Relaxed structures: Pbam Ru5Si3(010) on Im-3m W(110)

2 cells of Ru5Si3(010) on 6 of W(110), with [100] along [1-1-1]; the film is strained by +4.6% and −3.7% in the plane and +0.2% along its normal. The learned potential PET-MAD placed the film on the substrate, for up to three pairs of terminations. DFT then relaxed up to 6 Å on each side of the interface, with the rest of the substrate held and the rest of the film rigid, and the same atoms of each slab alone.

The interface (30 Ru, 18 Si and 36 W atoms), relaxed in r2SCAN+rVV10:
84
Lattice="-5.4713 0 0 0 -7.7376 0 0 0 40.32" pbc="T T F"
W -4.559 -6.445 6.99
W -1.823 -6.445 6.99
W -5.47 -3.866 6.99
W -2.735 -3.866 6.99
W -3.647 -1.287 6.99
W -0.911 -1.287 6.99
W -5.47 -7.736 9.141
W -2.734 -7.736 9.141
W -3.646 -5.157 9.141
W -0.911 -5.157 9.141
W -4.558 -2.578 9.141
W -1.823 -2.578 9.141
W -4.559 -6.448 11.369
W -1.824 -6.448 11.369
W -2.736 -3.869 11.369
W 0 -3.869 11.369
W -3.647 -1.29 11.369
W -0.912 -1.29 11.369
W -0.916 -5.151 13.6
W -3.65 -5.149 13.593
W -4.567 -2.574 13.606
W -1.828 -2.571 13.613
W -2.736 -0.002 13.6
W 0 -0.002 13.602
W -4.573 -6.443 15.803
W -1.822 -6.431 15.797
W -2.722 -3.838 15.823
W -5.463 -3.848 15.855
W -3.665 -1.279 15.863
W -0.924 -1.298 15.864
W -2.775 -7.711 18.002
W -3.575 -5.136 17.958
W -0.09 -7.693 18.052
W -0.884 -5.161 18.071
W -4.609 -2.582 18.14
W -1.862 -2.6 18.184
Ru -4.19 -0.697 20.015
Ru -4.495 -4.771 20.077
Si -1.766 -0.819 20.215
Si -2.08 -4.657 20.258
Ru -0.451 -2.727 20.607
Ru -0.545 -6.62 20.724
Ru -3.188 -2.757 21.362
Ru -3.222 -6.596 21.554
Si -4.307 -4.65 22.529
Ru -1.262 -4.616 22.492
Ru -1.293 -0.858 22.522
Si -4.351 -0.817 22.487
Si -2.028 -6.594 23.613
Si -2.257 -2.748 23.618
Ru -5.053 -6.609 23.728
Ru -4.981 -2.729 23.719
Ru -3.117 -4.702 24.668
Ru -3.116 -0.771 24.658
Si -0.05 -4.665 25.177
Si -0.045 -0.803 25.183
Ru -1.396 -6.603 25.885
Ru -1.396 -2.734 25.885
Ru -4.13 -6.605 26.35
Ru -4.13 -2.736 26.35
Si -2.862 -4.673 27.145
Si -2.862 -0.804 27.145
Ru -0.435 -4.671 27.525
Ru -0.435 -0.803 27.525
Si -4.992 -6.606 28.543
Ru -2.228 -6.608 28.549
Si -4.992 -2.737 28.543
Ru -2.228 -2.739 28.549
Ru -4.053 -4.672 29.565
Ru -4.053 -0.803 29.565
Si -1.654 -4.673 30.038
Si -1.654 -0.805 30.038
Ru -0.344 -6.608 30.752
Ru -0.344 -2.739 30.752
Ru -3.063 -6.607 31.167
Ru -3.063 -2.738 31.167
Si -4.426 -4.673 31.976
Si -4.426 -0.804 31.976
Ru -1.351 -4.674 32.493
Ru -1.351 -0.805 32.493
Ru -4.843 -6.607 33.285
Ru -4.843 -2.738 33.285
Si -2.324 -6.611 33.405
Si -2.324 -2.742 33.405

The strained slab of Pbam Ru5Si3(010) alone (30 Ru and 18 Si atoms), relaxed in r2SCAN+rVV10:
48
Lattice="-5.4713 0 0 0 -7.7376 0 0 0 26.88" pbc="T T F"
Ru -4.601 -4.604 6.812
Ru -4.599 -0.729 6.811
Si -1.959 -4.601 6.994
Si -1.959 -0.732 6.994
Ru -0.438 -6.536 7.687
Ru -0.43 -2.666 7.679
Ru -3.072 -6.535 8.081
Ru -3.071 -2.666 8.074
Si -4.256 -4.602 9.102
Si -4.258 -0.731 9.101
Ru -1.33 -4.596 9.33
Ru -1.33 -0.737 9.331
Ru -5.014 -6.535 10.276
Si -2.297 -6.535 10.33
Ru -5.006 -2.667 10.272
Si -2.321 -2.667 10.333
Ru -3.198 -4.604 11.378
Ru -3.198 -0.729 11.378
Si -0.104 -4.6 11.819
Si -0.105 -0.732 11.819
Ru -1.442 -6.534 12.544
Ru -1.442 -2.665 12.544
Ru -4.176 -6.536 13.01
Ru -4.176 -2.667 13.01
Si -2.908 -4.604 13.804
Si -2.908 -0.735 13.804
Ru -0.481 -4.602 14.184
Ru -0.481 -0.734 14.184
Si -5.038 -6.537 15.203
Ru -2.274 -6.539 15.209
Si -5.038 -2.668 15.203
Ru -2.274 -2.67 15.209
Ru -4.099 -4.603 16.224
Ru -4.099 -0.734 16.224
Si -1.7 -4.604 16.698
Si -1.7 -0.736 16.698
Ru -0.39 -6.539 17.411
Ru -0.39 -2.67 17.411
Ru -3.109 -6.538 17.826
Ru -3.109 -2.669 17.826
Si -4.472 -4.604 18.635
Si -4.472 -0.735 18.635
Ru -1.397 -4.605 19.152
Ru -1.397 -0.736 19.152
Ru -4.89 -6.538 19.945
Ru -4.89 -2.669 19.945
Si -2.37 -6.542 20.065
Si -2.37 -2.673 20.065

The interface (30 Ru, 18 Si and 36 W atoms), relaxed in r2SCAN+rVV10:
84
Lattice="-5.4713 0 0 0 -7.7376 0 0 0 40.32" pbc="T T F"
W -4.559 -6.445 7.003
W -1.823 -6.445 7.003
W -5.47 -3.866 7.003
W -2.735 -3.866 7.003
W -3.647 -1.287 7.003
W -0.911 -1.287 7.003
W -5.47 -7.736 9.154
W -2.734 -7.736 9.154
W -3.646 -5.157 9.154
W -0.911 -5.157 9.154
W -4.558 -2.578 9.154
W -1.823 -2.578 9.154
W -4.559 -6.448 11.382
W -1.824 -6.448 11.382
W -2.736 -3.869 11.382
W 0 -3.869 11.382
W -3.647 -1.29 11.382
W -0.912 -1.29 11.382
W -3.644 -5.155 13.604
W -0.908 -5.153 13.61
W -4.562 -2.574 13.622
W -1.826 -2.575 13.623
W -2.735 -0.009 13.613
W 0 -0.004 13.615
W -4.559 -6.453 15.815
W -1.824 -6.447 15.822
W -5.455 -3.859 15.846
W -2.723 -3.851 15.832
W -3.662 -1.284 15.887
W -0.922 -1.292 15.888
W -0.869 -5.186 18.023
W -3.613 -5.138 17.978
W -5.468 -7.693 18.07
W -2.727 -7.683 18.062
W -4.621 -2.598 18.15
W -1.862 -2.6 18.13
Si -2.072 -4.635 20.077
Si -1.487 -0.96 20.08
Ru -4.474 -4.826 20.221
Ru -4.233 -0.943 20.163
Ru -0.809 -6.632 20.797
Ru -0.712 -2.904 20.939
Si -3.866 -2.878 21.584
Si -3.975 -6.724 21.651
Ru -2.461 -0.903 22.243
Ru -2.53 -4.806 22.311
Ru -5.245 -0.902 22.699
Ru -5.289 -4.805 22.852
Si -1.148 -6.742 23.39
Si -1.132 -2.845 23.446
Ru -3.489 -2.822 23.929
Ru -3.482 -6.762 23.969
Si -4.322 -4.786 24.983
Ru -1.713 -4.789 25.006
Si -4.496 -0.931 24.964
Ru -1.645 -0.922 24.962
Ru -5.329 -6.727 25.991
Ru -5.329 -2.858 25.991
Si -2.281 -6.724 26.375
Si -2.281 -2.855 26.375
Ru -3.55 -4.795 27.169
Ru -3.55 -0.926 27.169
Ru -0.813 -4.793 27.635
Ru -0.813 -0.924 27.635
Si -5.016 -6.725 28.429
Si -5.016 -2.856 28.429
Ru -2.59 -6.727 28.797
Ru -2.59 -2.858 28.797
Si -1.655 -4.792 29.833
Si -1.655 -0.924 29.833
Ru -4.389 -4.791 29.869
Ru -4.389 -0.922 29.869
Ru -0.704 -6.727 30.862
Ru -0.704 -2.859 30.862
Si -3.65 -6.726 31.081
Si -3.65 -2.858 31.081
Ru -2.417 -4.791 32.066
Ru -2.417 -0.923 32.066
Ru -5.188 -4.792 32.521
Ru -5.188 -0.923 32.521
Si -1.363 -6.725 33.175
Si -1.363 -2.856 33.175
Ru -3.91 -6.73 33.372
Ru -3.91 -2.861 33.372

The strained slab of Pbam Ru5Si3(010) alone (30 Ru and 18 Si atoms), relaxed in r2SCAN+rVV10:
48
Lattice="-5.4713 0 0 0 -7.7376 0 0 0 26.88" pbc="T T F"
Si -1.763 -4.774 6.764
Si -1.763 -0.905 6.764
Ru -4.331 -4.774 6.903
Ru -4.331 -0.905 6.903
Ru -0.807 -6.708 7.702
Ru -0.807 -2.84 7.702
Si -3.941 -6.708 8.273
Si -3.941 -2.839 8.273
Ru -2.548 -4.774 8.993
Ru -2.548 -0.905 8.993
Ru -5.289 -4.774 9.467
Ru -5.289 -0.905 9.467
Si -1.151 -6.708 10.15
Si -1.151 -2.839 10.15
Ru -3.508 -6.709 10.627
Ru -3.508 -2.84 10.627
Si -4.436 -4.775 11.671
Ru -1.685 -4.773 11.672
Si -4.436 -0.906 11.671
Ru -1.685 -0.904 11.672
Ru -5.347 -6.71 12.688
Ru -5.347 -2.841 12.688
Si -2.299 -6.706 13.072
Si -2.299 -2.838 13.072
Ru -3.568 -4.777 13.866
Ru -3.568 -0.908 13.866
Ru -0.831 -4.775 14.331
Ru -0.831 -0.906 14.331
Si -5.034 -6.707 15.126
Si -5.034 -2.839 15.126
Ru -2.608 -6.709 15.493
Ru -2.608 -2.841 15.493
Si -1.673 -4.775 16.529
Si -1.673 -0.906 16.529
Ru -4.407 -4.773 16.566
Ru -4.407 -0.904 16.566
Ru -0.722 -6.71 17.558
Ru -0.722 -2.841 17.558
Si -3.668 -6.709 17.777
Si -3.668 -2.84 17.777
Ru -2.435 -4.774 18.763
Ru -2.435 -0.905 18.763
Ru -5.206 -4.775 19.218
Ru -5.206 -0.906 19.218
Si -1.381 -6.707 19.872
Si -1.381 -2.838 19.872
Ru -3.927 -6.712 20.068
Ru -3.927 -2.843 20.068

The interface (30 Ru, 18 Si and 36 W atoms), relaxed in r2SCAN+rVV10:
84
Lattice="-5.4713 0 0 0 -7.7376 0 0 0 40.32" pbc="T T F"
W -4.559 -6.445 6.958
W -1.823 -6.445 6.958
W -5.47 -3.866 6.958
W -2.735 -3.866 6.958
W -3.647 -1.287 6.958
W -0.911 -1.287 6.958
W -5.47 -7.736 9.109
W -2.734 -7.736 9.109
W -3.646 -5.157 9.109
W -0.911 -5.157 9.109
W -4.558 -2.578 9.109
W -1.823 -2.578 9.109
W -4.559 -6.448 11.337
W -1.824 -6.448 11.337
W -2.736 -3.869 11.337
W 0 -3.869 11.337
W -3.647 -1.29 11.337
W -0.912 -1.29 11.337
W -3.652 -5.167 13.56
W -0.914 -5.166 13.572
W -4.566 -2.569 13.559
W -1.836 -2.573 13.577
W -2.74 -0.002 13.582
W -0.003 -0.004 13.58
W -4.548 -6.453 15.826
W -1.824 -6.458 15.804
W -5.464 -3.854 15.757
W -2.742 -3.849 15.754
W -0.919 -1.28 15.837
W -3.667 -1.266 15.855
W -0.826 -5.09 17.919
W -3.565 -5.121 17.985
W -4.645 -2.634 18.041
W -1.921 -2.64 18.003
W -2.756 -0.026 18.102
W -0.089 -7.721 18.16
Si -1.628 -5.95 19.982
Si -1.068 -1.629 20.039
Ru -4.134 -6.151 20.109
Ru -4.008 -1.398 20.087
Ru -0.384 -3.822 20.593
Si -3.475 -3.746 20.876
Ru -0.456 -7.571 21.348
Si -2.817 -7.624 21.47
Ru -2.219 -2.01 22.137
Ru -2.296 -5.465 22.168
Si -5.423 -5.579 22.699
Si -5.387 -1.82 22.691
Ru -4.104 -3.705 23.288
Ru -4.034 -7.579 23.434
Ru -1.334 -7.587 23.9
Ru -1.332 -3.727 23.986
Si -2.629 -5.657 24.688
Si -2.628 -1.779 24.656
Ru -5.009 -5.661 25.068
Ru -5.009 -1.765 25.071
Ru -3.182 -7.582 26.112
Si -0.448 -7.583 26.11
Ru -3.182 -3.713 26.112
Si -0.448 -3.714 26.11
Ru -1.385 -5.658 27.15
Ru -1.385 -1.789 27.15
Si -3.809 -5.654 27.534
Si -3.809 -1.786 27.534
Ru -5.078 -7.594 28.328
Ru -5.078 -3.725 28.328
Ru -2.366 -7.59 28.794
Ru -2.366 -3.721 28.794
Si -0.999 -5.657 29.503
Si -0.999 -1.789 29.503
Ru -4.091 -5.658 30.053
Ru -4.091 -1.789 30.053
Si -3.159 -7.591 31.03
Ru -0.564 -7.591 30.953
Si -3.159 -3.723 31.03
Ru -0.564 -3.722 30.953
Si -5.19 -5.654 32.368
Ru -2.215 -5.655 32.355
Si -5.19 -1.785 32.368
Ru -2.215 -1.786 32.355
Ru -4.128 -7.589 33.175
Ru -4.128 -3.721 33.175
Ru -1.267 -7.589 33.434
Ru -1.267 -3.721 33.434

The strained slab of Pbam Ru5Si3(010) alone (30 Ru and 18 Si atoms), relaxed in r2SCAN+rVV10:
48
Lattice="-5.4713 0 0 0 -7.7376 0 0 0 26.88" pbc="T T F"
Si -1.339 -5.622 6.749
Si -1.339 -1.754 6.749
Ru -4.23 -5.622 6.861
Ru -4.23 -1.754 6.861
Si -3.292 -7.557 7.831
Si -3.292 -3.688 7.831
Ru -0.501 -7.557 7.963
Ru -0.501 -3.688 7.963
Ru -2.322 -5.622 8.945
Ru -2.322 -1.754 8.945
Si -5.339 -5.622 9.328
Si -5.339 -1.754 9.328
Ru -4.071 -7.557 10.106
Ru -4.071 -3.688 10.106
Ru -1.356 -7.557 10.569
Ru -1.356 -3.688 10.569
Si -2.637 -5.622 11.386
Si -2.637 -1.754 11.385
Ru -5.043 -5.622 11.743
Ru -5.043 -1.754 11.743
Ru -3.221 -7.556 12.777
Si -0.488 -7.557 12.775
Ru -3.221 -3.687 12.777
Si -0.488 -3.688 12.775
Ru -1.425 -5.631 13.814
Ru -1.425 -1.763 13.814
Si -3.848 -5.628 14.198
Si -3.848 -1.759 14.198
Ru -5.117 -7.568 14.992
Ru -5.117 -3.699 14.992
Ru -2.405 -7.563 15.458
Ru -2.405 -3.695 15.458
Si -1.038 -5.631 16.167
Si -1.038 -1.762 16.167
Ru -4.13 -5.632 16.718
Ru -4.13 -1.763 16.718
Ru -0.603 -7.565 17.618
Ru -0.603 -3.696 17.618
Si -3.198 -7.565 17.694
Si -3.198 -3.697 17.694
Si -5.229 -5.628 19.032
Ru -2.254 -5.628 19.02
Si -5.229 -1.759 19.032
Ru -2.254 -1.76 19.02
Ru -4.168 -7.563 19.84
Ru -4.168 -3.694 19.84
Ru -1.306 -7.563 20.099
Ru -1.306 -3.694 20.099
